Relaxed crystal structures

PaVO5 (C2/c), relaxed in r2SCAN:
{"group": "C2/c", "cell": {"a": 8.331, "b": 8.131, "c": 8.102, "beta": 119.58}, "sites": [["Pa", "4a", 0, 0, 0], ["V", "4e", 0, 0.3841, 0.25], ["O", "4e", 0, 0.9343, 0.25], ["O", "8f", -0.0077, 0.2612, 0.0749], ["O", "8f", 0.1951, 0.5015, 0.343]]}

PaVO5 (Pbcm), relaxed in r2SCAN:
{"group": "Pbcm", "cell": {"a": 4.187, "b": 12.366, "c": 7.274}, "sites": [["Pa", "4d", -0.0179, 0.03, 0.25], ["V", "4c", 0.122, 0.25, 0], ["O", "4d", 0.4837, 0.0277, 0.25], ["O", "4d", 0.0314, 0.217, 0.25], ["O", "8e", 0.0202, 0.1047, 0.5404], ["O", "4c", 0.4996, 0.25, 0]]}
